Relaxed structures from a DFT study of the recoil ejection of Cl from the surface of initially bare monoclinic HfO2(-111), then modified (O replaced by 2 Cl: 0.8 per nm²)

They can include metastable forms, forms that only their symmetry keeps from distorting, and reference structures, such as a clean host or a free molecule. Many lattices were held, and may come from another functional. Learned potentials proposed many of the starting structures, and made any amorphous part.

A slab (2 Cl, 36 Hf and 71 O atoms), relaxed in r2SCAN with the first 36 atoms held:
109
Lattice="11.8704 0 0 -4.9449 11.0328 0 0 0 23.6" pbc="T T F"
O 7.925 3.174 2
O 2.319 6.852 2
O -3.286 10.529 2
O 10.59 0.415 2.448
O 4.985 4.093 2.448
O -0.62 7.771 2.448
O 4.385 0.5 2.553
O -1.22 4.177 2.553
O 5.045 7.855 2.553
O 8.164 0.628 2.949
Hf 9.442 2.306 2.904
O 2.559 4.306 2.949
Hf 3.837 5.984 2.904
O -3.046 7.983 2.949
Hf -1.768 9.662 2.904
O 1.771 1.988 3.135
O 8.036 5.665 3.135
O 2.431 9.343 3.135
Hf 3.791 2.556 3.16
Hf -1.815 6.234 3.16
Hf 4.451 9.911 3.16
Hf 6.25 0.095 3.445
Hf 0.579 0.316 3.425
Hf 0.645 3.773 3.445
Hf 6.844 3.994 3.425
Hf 6.91 7.45 3.445
Hf 1.239 7.671 3.425
O 5.826 2.099 3.943
O 0.221 5.776 3.943
O 6.486 9.454 3.943
O -0.571 2.208 4.154
O 5.695 5.886 4.154
O 0.089 9.564 4.154
O 8.513 3.061 4.492
O 2.908 6.738 4.492
O -2.697 10.416 4.492
O 3.739 2.881 5.124
O -1.87 6.584 5.127
O 4.397 10.252 5.117
O 6.632 0.173 5.496
O 1.032 3.862 5.487
O 7.3 7.532 5.494
O 0.218 0.264 5.729
O 6.498 3.948 5.727
O 0.891 7.635 5.729
Hf 5.488 2.026 6.022
Hf -0.129 5.713 6.017
Hf 6.162 9.375 6.032
O 4.225 0.427 6.246
O -1.389 4.113 6.176
O 4.881 7.779 6.175
Hf -0.278 2.246 6.27
Hf 5.982 5.92 6.265
Hf 0.354 9.613 6.307
Hf 8.549 3.554 6.492
Hf 2.947 7.197 6.455
Hf -2.692 10.883 6.495
O 9.657 1.675 6.591
O 4.037 5.351 6.559
O -1.561 9.035 6.571
Hf 8.388 0.097 6.706
Hf 2.762 3.753 6.725
Hf -2.847 7.456 6.758
O 1.77 1.837 7.018
O 8.037 5.525 7.038
O 2.42 9.184 7.041
O 7.229 1.927 7.254
O 1.622 5.611 7.253
O -3.977 9.283 7.268
O 4.534 2.917 7.608
O -1.09 6.571 7.619
O 5.112 10.183 7.597
O -0.223 2.812 8.249
O 6.014 6.398 8.27
O 0.442 10.055 8.388
O 8.823 3.571 8.598
O 3.24 7.269 8.568
O -2.35 10.928 8.607
O 2.434 3.702 8.797
O -3.198 7.379 8.843
O 3.084 11.027 8.801
Hf 2.193 9.051 9.171
O 0.143 0.168 9.25
Hf 1.379 1.795 9.34
Hf 7.6 1.996 9.301
Hf 7.702 5.472 9.33
Hf 2.022 5.682 9.299
Hf -3.577 9.392 9.431
Hf 5.139 10.607 9.546
Hf 4.494 3.254 9.562
O 6.507 3.785 9.633
Hf -1.098 6.904 9.573
O 0.948 7.492 9.619
O 5.69 1.436 9.787
Hf -1.189 3.499 9.832
O 0.137 5.16 9.835
O 6.37 8.878 9.847
Hf 5.122 7.165 9.859
Hf -0.696 10.888 9.851
O -1.524 8.871 9.982
O 9.475 1.603 10.163
O 3.298 1.759 10.209
O 3.892 5.311 10.173
O -2.313 5.361 10.279
O 3.94 9.024 10.251
O 0.286 2.579 10.746
O 6.621 6.296 10.752
Cl 1.109 9.977 11.422
Cl -3.047 10.582 11.623
